Relaxed surfaces of Rh2Ni17O20 (P-1)

Miller indices refer to the conventional cell with roughly a = 5.1 Å, b = 5.2 Å, c = 14.2 Å, alpha = 93.5°, beta = 93.5°, gamma = 80.4°. A slab's termination, or an adsorbate's site, needn't be the most stable one. Unless it was free, the lattice is the bulk crystal's, which may come from another functional.

A (213) slab (68 Ni, 80 O and 8 Rh atoms, net moment 8 μB), relaxed in r2SCAN+U with the first 39 atoms held:
156
Lattice="10.7145 0 0 -3.3491 16.4404 0 0 0 20.9052" pbc="T T F"
O 4.986 7.388 5.725
Rh 2.948 6.969 5.943
Ni 0.328 8.614 6.025
Ni 2.021 0.38 6.107
O 4.095 0.8 6.082
Ni 6.145 1.202 6.101
O 8.145 1.611 6.078
Ni 10.247 1.982 6.1
O 1.618 2.423 6.085
Ni 3.633 2.816 6.1
O 5.664 3.34 6.067
Ni 7.842 3.747 6.079
O 9.856 3.9 6.08
Ni 1.057 4.479 6.07
O 3.17 4.889 6.092
Rh 5.228 5.417 6.055
O 7.165 5.739 6.085
O 0.986 6.612 6.124
Ni 7.013 7.822 6.084
O 8.992 8.402 6.128
O 2.495 9.012 6.07
O 6.527 9.878 6.087
Ni 8.6 10.342 6.116
O -0.012 10.705 6.105
Ni 2.02 11.106 6.115
O 4.055 11.512 6.086
Ni 6.114 11.924 6.127
O 8.179 12.345 6.114
Ni -0.465 12.738 6.129
O 1.586 13.146 6.102
Ni 3.64 13.558 6.117
O 5.69 13.964 6.097
Ni 7.753 14.373 6.12
O -0.894 14.78 6.099
Ni 1.159 15.19 6.115
O 3.206 15.6 6.088
Ni 5.265 16.011 6.108
O 7.33 16.396 6.089
Ni 4.527 9.444 6.151
O 5.286 5.207 8.034
O 0.399 8.591 8.016
Ni 8.187 1.627 8.136
Ni 1.586 2.423 8.142
O 3.629 2.852 8.149
Ni 5.711 3.242 8.132
O 7.766 3.688 8.131
Ni 9.805 4.089 8.096
O 1.156 4.522 8.129
Ni 7.349 5.752 8.1
Rh 0.76 6.57 8.146
O 7.085 7.824 8.143
Ni 2.462 8.997 8.132
Ni 6.495 9.838 8.129
O 2.016 0.384 8.159
Ni 4.07 0.797 8.153
O 6.124 1.209 8.152
O 10.251 2.016 8.17
Ni 3.239 4.933 8.161
O 2.717 6.962 8.235
Rh -1.664 8.229 8.153
O 4.426 9.559 8.18
O -2.065 10.271 8.198
Ni -0.033 10.652 8.187
O 1.981 11.046 8.186
Ni 4.052 11.525 8.165
O 6.122 11.919 8.186
Ni 8.165 12.332 8.188
O -0.481 12.707 8.183
Ni 1.571 13.133 8.172
O 3.62 13.555 8.179
Ni 5.688 13.961 8.168
O 7.751 14.367 8.178
Ni -0.909 14.776 8.164
O 1.145 15.186 8.168
Ni 3.204 15.601 8.158
O 5.258 16.014 8.16
Ni 7.319 16.413 8.161
O 9.408 6.198 8.263
O 6.508 9.788 10.127
O 4.07 0.807 10.24
Ni 6.123 1.218 10.249
O 8.175 1.629 10.23
Ni 10.24 2.033 10.245
O 1.593 2.435 10.231
Ni 3.646 2.852 10.241
O 5.702 3.287 10.224
Ni 7.767 3.663 10.226
O 9.806 4.073 10.222
O 3.249 4.908 10.234
Ni 5.256 5.339 10.242
O 7.285 5.722 10.209
O 0.783 6.423 10.234
O 5.67 13.981 10.238
O 3.196 15.611 10.248
O 7.316 16.424 10.248
Ni 2.008 0.392 10.256
Ni 1.163 4.463 10.255
Ni 9.442 6.159 10.276
Ni 2.781 6.953 10.262
Rh 6.895 7.766 10.258
O 8.859 8.175 10.256
Rh 4.475 9.422 10.28
Ni 8.58 10.25 10.313
Ni 1.963 11.074 10.275
O 4.057 11.467 10.284
Ni 6.118 11.91 10.32
O 8.151 12.313 10.276
Ni -0.507 12.764 10.283
O 1.582 13.143 10.257
Ni 3.624 13.569 10.275
Ni 7.735 14.37 10.278
O -0.916 14.796 10.252
Ni 1.141 15.196 10.26
Ni 5.256 16.023 10.252
O 4.843 7.398 10.41
O 2.518 9.04 10.413
O -0.086 10.805 10.379
O 2.008 0.398 12.324
Ni 4.056 0.8 12.298
O 6.112 1.216 12.313
Ni 8.179 1.621 12.293
O 10.241 2.031 12.315
Ni 1.578 2.433 12.297
O 3.637 2.844 12.31
Ni 5.691 3.252 12.285
O 7.763 3.65 12.298
Ni 9.826 4.072 12.285
O 1.168 4.476 12.324
Ni 3.209 4.874 12.295
O 5.245 5.282 12.307
Ni 7.351 5.654 12.297
O 9.419 6.126 12.323
Ni 0.697 6.558 12.261
O 2.743 6.94 12.34
O 6.963 7.591 12.281
Ni 8.945 8.203 12.318
O 4.31 9.383 12.314
O -2.015 10.261 12.322
O 2.045 11.075 12.323
O 6.052 12.099 12.331
Ni 8.06 12.248 12.336
O -0.479 12.73 12.344
Ni 1.566 13.17 12.311
O 3.58 13.569 12.327
Ni 5.668 14.014 12.314
O 7.762 14.395 12.332
Ni -0.939 14.791 12.312
O 1.123 15.2 12.327
Ni 3.187 15.611 12.306
O 5.243 16.04 12.322
Ni 7.311 16.424 12.304
Ni 4.921 7.378 12.396
Rh 2.326 8.979 12.388
Rh -0.082 10.642 12.369
Ni 4.141 11.5 12.353
O 0.292 8.647 12.619

A (213) slab with NH3 added as an adsorbate (3 H, 1 N, 68 Ni, 80 O and 8 Rh atoms, net moment 6 μB), relaxed in r2SCAN+U with the first 39 atoms held:
160
Lattice="10.7145 0 0 -3.3491 16.4404 0 0 0 20.9052" pbc="T T F"
O 4.986 7.388 5.725
Rh 2.948 6.969 5.943
Ni 0.328 8.614 6.025
Ni 2.021 0.38 6.107
O 4.095 0.8 6.082
Ni 6.145 1.202 6.101
O 8.145 1.611 6.078
Ni 10.247 1.982 6.1
O 1.618 2.423 6.085
Ni 3.633 2.816 6.1
O 5.664 3.34 6.067
Ni 7.842 3.747 6.079
O 9.856 3.9 6.08
Ni 1.057 4.479 6.07
O 3.17 4.889 6.092
Rh 5.228 5.417 6.055
O 7.165 5.739 6.085
O 0.986 6.612 6.124
Ni 7.013 7.822 6.084
O 8.992 8.402 6.128
O 2.495 9.012 6.07
O 6.527 9.878 6.087
Ni 8.6 10.342 6.116
O -0.012 10.705 6.105
Ni 2.02 11.106 6.115
O 4.055 11.512 6.086
Ni 6.114 11.924 6.127
O 8.179 12.345 6.114
Ni -0.465 12.738 6.129
O 1.586 13.146 6.102
Ni 3.64 13.558 6.117
O 5.69 13.964 6.097
Ni 7.753 14.373 6.12
O -0.894 14.78 6.099
Ni 1.159 15.19 6.115
O 3.206 15.6 6.088
Ni 5.265 16.011 6.108
O 7.33 16.396 6.089
Ni 4.527 9.444 6.151
O 5.284 5.209 8.036
O 0.379 8.589 8.009
Ni 8.187 1.628 8.136
Ni 1.585 2.425 8.142
Ni 5.708 3.245 8.131
O 7.764 3.686 8.133
Ni 9.802 4.092 8.095
O 1.152 4.519 8.131
Ni 7.34 5.755 8.102
Rh 0.757 6.571 8.145
O 7.074 7.822 8.149
Ni 6.499 9.835 8.141
O 2.017 0.382 8.162
Ni 4.07 0.799 8.153
O 6.124 1.208 8.153
O 10.25 2.014 8.171
O 3.627 2.852 8.152
Ni 3.236 4.939 8.166
O 2.716 6.942 8.231
Rh -1.67 8.225 8.153
Ni 2.463 9 8.155
O 4.454 9.562 8.178
O -2.057 10.271 8.202
Ni -0.025 10.646 8.175
O 1.98 11.073 8.17
Ni 4.058 11.523 8.158
O 6.13 11.922 8.189
Ni 8.169 12.328 8.187
O -0.48 12.705 8.187
Ni 1.574 13.135 8.17
O 3.624 13.559 8.179
Ni 5.691 13.96 8.168
O 7.755 14.366 8.18
Ni -0.907 14.774 8.164
O 1.146 15.188 8.17
Ni 3.206 15.602 8.157
O 5.26 16.014 8.162
Ni 7.321 16.412 8.16
O 9.4 6.194 8.263
O 4.069 0.805 10.242
Ni 6.122 1.219 10.246
O 8.175 1.626 10.232
Ni 10.239 2.031 10.243
O 1.591 2.434 10.233
Ni 3.643 2.858 10.241
O 5.697 3.285 10.222
Ni 7.761 3.662 10.224
O 9.802 4.068 10.224
O 3.237 4.921 10.248
O 7.275 5.721 10.215
O 0.764 6.423 10.236
O 2.502 9.058 10.193
O 6.533 9.799 10.155
Ni 1.977 11.061 10.248
O 5.679 13.978 10.242
O 3.198 15.611 10.25
Ni 2.01 0.391 10.254
Ni 1.16 4.466 10.254
Ni 5.241 5.354 10.252
Ni 9.43 6.152 10.273
Ni 2.761 6.996 10.269
Rh 6.886 7.767 10.272
O 8.856 8.169 10.259
Rh 4.46 9.423 10.278
Ni 8.587 10.24 10.315
O 4.062 11.479 10.274
Ni 6.127 11.9 10.319
O 8.164 12.308 10.28
Ni -0.497 12.753 10.28
O 1.585 13.144 10.262
Ni 3.629 13.57 10.267
Ni 7.741 14.365 10.275
O -0.91 14.787 10.258
Ni 1.144 15.195 10.258
Ni 5.26 16.021 10.251
O 7.321 16.419 10.251
O -0.073 10.793 10.385
O 4.835 7.404 10.475
O 2.009 0.391 12.326
Ni 4.056 0.8 12.296
O 6.111 1.208 12.316
Ni 8.179 1.617 12.291
O 10.242 2.025 12.318
Ni 1.577 2.431 12.294
O 3.627 2.84 12.313
Ni 5.684 3.246 12.279
O 7.759 3.642 12.301
Ni 9.82 4.062 12.283
O 1.168 4.474 12.33
Ni 3.203 4.882 12.294
O 5.238 5.249 12.317
Ni 7.336 5.646 12.29
O 9.408 6.103 12.329
Ni 0.68 6.54 12.26
O 6.978 7.593 12.289
Ni 8.931 8.17 12.321
O 4.205 9.432 12.288
O -1.959 10.25 12.336
O 2.037 11.119 12.328
Ni 4.146 11.525 12.334
O 6.071 12.094 12.34
Ni 8.087 12.249 12.331
O -0.465 12.664 12.348
Ni 1.579 13.178 12.31
O 3.596 13.576 12.328
Ni 5.682 14.012 12.312
O 7.783 14.384 12.336
Ni -0.93 14.791 12.31
O 1.119 15.194 12.332
Ni 3.194 15.613 12.304
O 5.252 16.036 12.325
Ni 7.316 16.421 12.303
O 2.673 6.997 12.353
Rh -0.022 10.591 12.363
Ni 4.898 7.389 12.495
Rh 2.248 9.032 12.46
O 0.229 8.611 12.7
N 4.966 7.587 14.536
H 5.696 8.269 14.712
H 4.095 7.96 14.896
H 5.191 6.741 15.046

A (213) slab with NH3 added as an adsorbate (3 H, 1 N, 68 Ni, 80 O and 8 Rh atoms, net moment 6 μB), relaxed in r2SCAN+U with the first 39 atoms held:
160
Lattice="10.7145 0 0 -3.3491 16.4404 0 0 0 20.9052" pbc="T T F"
O 4.986 7.388 5.725
Rh 2.948 6.969 5.943
Ni 0.328 8.614 6.025
Ni 2.021 0.38 6.107
O 4.095 0.8 6.082
Ni 6.145 1.202 6.101
O 8.145 1.611 6.078
Ni 10.247 1.982 6.1
O 1.618 2.423 6.085
Ni 3.633 2.816 6.1
O 5.664 3.34 6.067
Ni 7.842 3.747 6.079
O 9.856 3.9 6.08
Ni 1.057 4.479 6.07
O 3.17 4.889 6.092
Rh 5.228 5.417 6.055
O 7.165 5.739 6.085
O 0.986 6.612 6.124
Ni 7.013 7.822 6.084
O 8.992 8.402 6.128
O 2.495 9.012 6.07
O 6.527 9.878 6.087
Ni 8.6 10.342 6.116
O -0.012 10.705 6.105
Ni 2.02 11.106 6.115
O 4.055 11.512 6.086
Ni 6.114 11.924 6.127
O 8.179 12.345 6.114
Ni -0.465 12.738 6.129
O 1.586 13.146 6.102
Ni 3.64 13.558 6.117
O 5.69 13.964 6.097
Ni 7.753 14.373 6.12
O -0.894 14.78 6.099
Ni 1.159 15.19 6.115
O 3.206 15.6 6.088
Ni 5.265 16.011 6.108
O 7.33 16.396 6.089
Ni 4.527 9.444 6.151
O 5.285 5.206 8.035
O 0.38 8.587 8.009
Ni 8.187 1.627 8.135
Ni 1.585 2.424 8.141
Ni 5.708 3.242 8.13
O 7.763 3.685 8.132
Ni 9.802 4.09 8.095
O 1.151 4.519 8.13
Ni 7.343 5.753 8.099
Rh 0.755 6.571 8.143
O 7.078 7.823 8.149
Ni 6.503 9.841 8.14
O 2.017 0.382 8.162
Ni 4.07 0.798 8.152
O 6.124 1.209 8.152
O 10.25 2.014 8.171
O 3.627 2.851 8.151
Ni 3.234 4.937 8.163
O 2.713 6.941 8.224
Rh -1.668 8.227 8.154
Ni 2.463 9.002 8.152
O 4.454 9.569 8.177
O -2.057 10.272 8.203
Ni -0.025 10.648 8.178
O 1.982 11.074 8.168
Ni 4.061 11.528 8.16
O 6.134 11.923 8.192
Ni 8.171 12.329 8.2
O -0.482 12.705 8.19
Ni 1.573 13.135 8.17
O 3.626 13.56 8.178
Ni 5.695 13.959 8.17
O 7.757 14.364 8.184
Ni -0.908 14.771 8.167
O 1.146 15.188 8.17
Ni 3.206 15.602 8.156
O 5.26 16.013 8.161
Ni 7.321 16.409 8.161
O 9.399 6.195 8.263
O 4.069 0.807 10.24
Ni 6.122 1.219 10.246
O 8.174 1.627 10.23
Ni 10.238 2.032 10.243
O 1.591 2.436 10.232
Ni 3.641 2.858 10.24
O 5.695 3.288 10.224
Ni 7.76 3.662 10.223
O 9.801 4.069 10.223
O 3.235 4.92 10.242
Ni 5.241 5.344 10.234
O 7.272 5.718 10.21
O 0.764 6.425 10.24
O 2.505 9.052 10.185
O 6.534 9.794 10.151
Ni 1.983 11.058 10.243
O 5.681 13.98 10.245
O 3.199 15.613 10.248
O 7.321 16.422 10.248
Ni 2.009 0.392 10.254
Ni 1.158 4.467 10.252
Ni 9.43 6.15 10.273
Ni 2.755 6.993 10.256
Rh 6.887 7.765 10.261
O 8.854 8.165 10.262
Rh 4.465 9.42 10.268
Ni 8.589 10.244 10.322
O 4.067 11.471 10.278
Ni 6.138 11.901 10.334
O 8.167 12.307 10.319
Ni -0.496 12.75 10.291
O 1.592 13.143 10.255
Ni 3.632 13.571 10.266
Ni 7.744 14.361 10.289
O -0.909 14.786 10.264
Ni 1.145 15.195 10.257
Ni 5.261 16.023 10.25
O 4.837 7.402 10.399
O -0.067 10.792 10.373
O 2.015 0.403 12.326
Ni 4.057 0.806 12.295
O 6.109 1.216 12.314
Ni 8.176 1.621 12.289
O 10.24 2.034 12.317
Ni 1.577 2.438 12.293
O 3.631 2.85 12.311
Ni 5.681 3.254 12.28
O 7.75 3.645 12.299
Ni 9.815 4.066 12.283
O 1.162 4.481 12.328
Ni 3.197 4.885 12.295
O 5.228 5.285 12.307
Ni 7.328 5.645 12.293
O 9.402 6.106 12.327
Ni 0.688 6.54 12.263
O 2.726 6.98 12.346
O 6.935 7.583 12.29
Ni 8.924 8.15 12.322
O 4.224 9.377 12.291
O -1.931 10.196 12.326
Rh 0 10.562 12.35
O 2.065 11.098 12.32
Ni 4.146 11.524 12.333
O 6.041 12.093 12.344
O -0.396 12.649 12.347
Ni 1.588 13.18 12.304
O 3.593 13.582 12.326
Ni 5.68 14.015 12.308
O -2.935 14.427 12.348
Ni -0.929 14.798 12.307
O 1.118 15.201 12.331
Ni 3.192 15.618 12.301
O 5.246 16.041 12.325
Ni 7.316 16.432 12.301
Ni 4.888 7.371 12.381
Ni 8.104 12.243 12.441
Rh 2.261 9.016 12.458
O 0.24 8.586 12.702
N 8.017 12.109 14.494
H 7.332 11.379 14.658
H -1.825 11.841 14.933
H 7.685 12.962 14.928

A (213) slab with NH3 added as an adsorbate (3 H, 1 N, 68 Ni, 80 O and 8 Rh atoms, net moment 8 μB), relaxed in r2SCAN+U with the first 39 atoms held:
160
Lattice="10.7145 0 0 -3.3491 16.4404 0 0 0 20.9052" pbc="T T F"
O 4.986 7.388 5.725
Rh 2.948 6.969 5.943
Ni 0.328 8.614 6.025
Ni 2.021 0.38 6.107
O 4.095 0.8 6.082
Ni 6.145 1.202 6.101
O 8.145 1.611 6.078
Ni 10.247 1.982 6.1
O 1.618 2.423 6.085
Ni 3.633 2.816 6.1
O 5.664 3.34 6.067
Ni 7.842 3.747 6.079
O 9.856 3.9 6.08
Ni 1.057 4.479 6.07
O 3.17 4.889 6.092
Rh 5.228 5.417 6.055
O 7.165 5.739 6.085
O 0.986 6.612 6.124
Ni 7.013 7.822 6.084
O 8.992 8.402 6.128
O 2.495 9.012 6.07
O 6.527 9.878 6.087
Ni 8.6 10.342 6.116
O -0.012 10.705 6.105
Ni 2.02 11.106 6.115
O 4.055 11.512 6.086
Ni 6.114 11.924 6.127
O 8.179 12.345 6.114
Ni -0.465 12.738 6.129
O 1.586 13.146 6.102
Ni 3.64 13.558 6.117
O 5.69 13.964 6.097
Ni 7.753 14.373 6.12
O -0.894 14.78 6.099
Ni 1.159 15.19 6.115
O 3.206 15.6 6.088
Ni 5.265 16.011 6.108
O 7.33 16.396 6.089
Ni 4.527 9.444 6.151
O 5.287 5.207 8.034
O 0.401 8.577 8.012
Ni 8.188 1.626 8.136
Ni 1.586 2.422 8.142
O 3.63 2.853 8.149
Ni 5.711 3.242 8.13
O 7.766 3.688 8.131
Ni 9.805 4.09 8.096
O 1.158 4.515 8.132
Ni 7.352 5.753 8.099
Rh 0.761 6.569 8.148
O 7.089 7.823 8.146
Ni 2.454 9.003 8.128
Ni 6.5 9.844 8.131
O 2.016 0.386 8.161
Ni 4.071 0.796 8.153
O 6.124 1.21 8.152
O 10.25 2.016 8.171
Ni 3.238 4.934 8.162
O 2.716 6.965 8.238
Rh -1.661 8.233 8.153
O 4.422 9.555 8.187
O 8.618 10.266 8.189
Ni -0.037 10.667 8.209
O 1.998 11.051 8.18
Ni 4.05 11.525 8.167
O 6.12 11.92 8.188
Ni 8.167 12.334 8.187
O -0.487 12.734 8.168
Ni 1.57 13.131 8.171
O 3.621 13.557 8.179
Ni 5.688 13.96 8.168
O 7.749 14.37 8.179
Ni -0.909 14.777 8.164
O 1.148 15.189 8.169
Ni 3.204 15.6 8.157
O 5.258 16.015 8.16
Ni 7.32 16.412 8.161
O 9.41 6.198 8.269
O 6.491 9.783 10.131
O 4.071 0.807 10.24
Ni 6.124 1.216 10.246
O 8.176 1.628 10.23
Ni 10.24 2.03 10.244
O 1.593 2.434 10.233
Ni 3.646 2.849 10.239
O 5.702 3.286 10.223
Ni 7.767 3.661 10.223
O 9.808 4.072 10.225
O 3.246 4.909 10.237
Ni 5.255 5.337 10.235
O 7.285 5.721 10.209
O 5.67 13.98 10.24
O 3.197 15.612 10.249
Ni 2.008 0.389 10.255
Ni 1.162 4.459 10.252
Ni 9.442 6.161 10.283
O 0.781 6.427 10.253
Ni 2.774 6.956 10.271
Rh 6.891 7.767 10.25
O 8.858 8.173 10.265
Rh 4.468 9.421 10.274
Ni -2.087 10.262 10.313
O -0.089 10.807 10.256
Ni 1.937 11.064 10.276
O 4.056 11.461 10.291
Ni 6.121 11.906 10.319
O 8.146 12.317 10.275
Ni -0.502 12.75 10.269
O 1.592 13.146 10.258
Ni 3.625 13.568 10.271
Ni 7.738 14.368 10.277
O -0.913 14.796 10.26
Ni 1.14 15.194 10.258
Ni 5.257 16.021 10.25
O 7.317 16.423 10.25
O 4.837 7.395 10.406
O 2.499 9.029 10.433
O 2.008 0.395 12.326
Ni 4.058 0.797 12.297
O 6.113 1.213 12.313
Ni 8.178 1.615 12.292
O 10.241 2.026 12.316
Ni 1.579 2.421 12.296
O 3.638 2.839 12.31
Ni 5.692 3.244 12.282
O 7.759 3.643 12.298
Ni 9.816 4.057 12.285
O 1.173 4.46 12.329
Ni 3.22 4.863 12.295
O 5.248 5.274 12.305
Ni 7.348 5.644 12.294
O 9.41 6.112 12.332
Ni 0.713 6.476 12.29
O 6.94 7.584 12.279
Ni 8.86 8.224 12.318
O 4.325 9.387 12.318
O -2.011 10.283 12.326
O 2.067 11.061 12.347
O 6.053 12.103 12.335
Ni 8.058 12.246 12.332
O -0.457 12.725 12.33
Ni 1.567 13.183 12.305
O 3.58 13.575 12.329
Ni 5.673 14.018 12.313
O 7.768 14.392 12.336
Ni -0.94 14.793 12.316
O 1.122 15.202 12.329
Ni 3.188 15.612 12.305
O 5.245 16.039 12.323
Ni 7.312 16.42 12.305
O 2.755 6.938 12.364
Ni 4.915 7.356 12.392
Rh 2.389 9.008 12.416
Rh -0.065 10.699 12.438
Ni 4.144 11.527 12.352
O 0.248 8.536 12.712
H 0.2 8.811 13.678
N -0.062 10.426 14.415
H -0.985 10.648 14.78
H 0.584 11.061 14.878

A (213) slab with NH3 added as an adsorbate (3 H, 1 N, 68 Ni, 80 O and 8 Rh atoms, net moment 6 μB), relaxed in r2SCAN+U with the first 39 atoms held:
160
Lattice="10.7145 0 0 -3.3491 16.4404 0 0 0 20.9052" pbc="T T F"
O 4.986 7.388 5.725
Rh 2.948 6.969 5.943
Ni 0.328 8.614 6.025
Ni 2.021 0.38 6.107
O 4.095 0.8 6.082
Ni 6.145 1.202 6.101
O 8.145 1.611 6.078
Ni 10.247 1.982 6.1
O 1.618 2.423 6.085
Ni 3.633 2.816 6.1
O 5.664 3.34 6.067
Ni 7.842 3.747 6.079
O 9.856 3.9 6.08
Ni 1.057 4.479 6.07
O 3.17 4.889 6.092
Rh 5.228 5.417 6.055
O 7.165 5.739 6.085
O 0.986 6.612 6.124
Ni 7.013 7.822 6.084
O 8.992 8.402 6.128
O 2.495 9.012 6.07
O 6.527 9.878 6.087
Ni 8.6 10.342 6.116
O -0.012 10.705 6.105
Ni 2.02 11.106 6.115
O 4.055 11.512 6.086
Ni 6.114 11.924 6.127
O 8.179 12.345 6.114
Ni -0.465 12.738 6.129
O 1.586 13.146 6.102
Ni 3.64 13.558 6.117
O 5.69 13.964 6.097
Ni 7.753 14.373 6.12
O -0.894 14.78 6.099
Ni 1.159 15.19 6.115
O 3.206 15.6 6.088
Ni 5.265 16.011 6.108
O 7.33 16.396 6.089
Ni 4.527 9.444 6.151
O 5.284 5.204 8.033
O 0.383 8.579 8.007
Ni 8.187 1.628 8.136
Ni 1.585 2.424 8.142
Ni 5.709 3.243 8.129
O 7.763 3.685 8.134
Ni 9.801 4.092 8.095
O 1.151 4.514 8.129
Ni 7.342 5.754 8.098
Rh 0.755 6.57 8.142
O 7.078 7.824 8.15
Ni 6.504 9.842 8.141
O 2.017 0.382 8.163
Ni 4.07 0.798 8.153
O 6.124 1.208 8.154
O 10.25 2.013 8.172
O 3.628 2.851 8.151
Ni 3.235 4.935 8.164
O 2.713 6.941 8.225
Rh -1.668 8.229 8.152
Ni 2.458 9.004 8.157
O 4.451 9.568 8.177
O -2.074 10.271 8.2
Ni -0.027 10.65 8.206
O 1.988 11.074 8.171
Ni 4.055 11.526 8.16
O 6.128 11.925 8.19
Ni 8.171 12.329 8.187
O -0.482 12.714 8.186
Ni 1.573 13.133 8.17
O 3.625 13.56 8.18
Ni 5.691 13.961 8.168
O 7.754 14.367 8.181
Ni -0.906 14.771 8.165
O 1.147 15.188 8.171
Ni 3.205 15.602 8.157
O 5.26 16.014 8.162
Ni 7.321 16.412 8.16
O 9.398 6.194 8.263
O 4.069 0.806 10.243
Ni 6.122 1.221 10.247
O 8.174 1.628 10.233
Ni 10.238 2.032 10.244
O 1.591 2.433 10.235
Ni 3.642 2.858 10.241
O 5.695 3.289 10.226
Ni 7.76 3.665 10.223
O 9.8 4.068 10.224
O 3.236 4.919 10.243
Ni 5.24 5.349 10.234
O 7.272 5.724 10.211
O 0.765 6.418 10.233
O 2.503 9.052 10.193
O 6.53 9.801 10.154
O 5.679 13.98 10.244
Ni 2.01 0.39 10.254
Ni 1.158 4.464 10.251
Ni 9.429 6.154 10.271
Ni 2.755 6.992 10.256
Rh 6.885 7.771 10.259
O 8.851 8.171 10.264
Rh 4.46 9.426 10.269
Ni 8.611 10.244 10.322
Ni 1.962 11.05 10.254
O 4.061 11.476 10.288
Ni 6.127 11.901 10.316
O 8.163 12.311 10.281
Ni -0.491 12.732 10.282
O 1.59 13.143 10.261
Ni 3.63 13.569 10.267
Ni 7.744 14.366 10.274
O -0.907 14.782 10.263
Ni 1.143 15.195 10.256
O 3.198 15.612 10.252
Ni 5.26 16.023 10.25
O 7.321 16.42 10.253
O 4.836 7.407 10.402
O -0.074 10.765 10.35
O 2.009 0.396 12.328
Ni 4.057 0.808 12.296
O 6.11 1.216 12.316
Ni 8.177 1.625 12.291
O 10.241 2.031 12.319
Ni 1.576 2.438 12.295
O 3.631 2.849 12.313
Ni 5.682 3.259 12.281
O 7.751 3.65 12.301
Ni 9.817 4.071 12.283
O 1.163 4.481 12.328
Ni 3.196 4.889 12.294
O 5.228 5.292 12.309
Ni 7.332 5.656 12.293
O 9.4 6.111 12.323
Ni 0.686 6.552 12.251
O 2.725 6.988 12.34
O 6.941 7.596 12.287
Ni 8.93 8.178 12.31
O 4.228 9.384 12.292
Ni 4.153 11.518 12.34
O 6.067 12.098 12.341
Ni 8.074 12.257 12.321
Ni 1.586 13.189 12.298
O 3.597 13.577 12.332
Ni 5.679 14.017 12.31
O 7.783 14.386 12.339
Ni -0.931 14.799 12.309
O 1.121 15.199 12.335
Ni 3.194 15.62 12.303
O 5.251 16.041 12.327
Ni 7.315 16.427 12.303
Ni 4.889 7.381 12.383
O -1.96 10.278 12.357
Rh -0.016 10.613 12.425
O 2.049 11.11 12.351
O -0.446 12.669 12.357
Rh 2.266 9.024 12.46
O 0.23 8.563 12.679
N -0.059 10.546 14.484
H 0.154 9.573 14.698
H -0.994 10.765 14.816
H 0.615 11.154 14.934
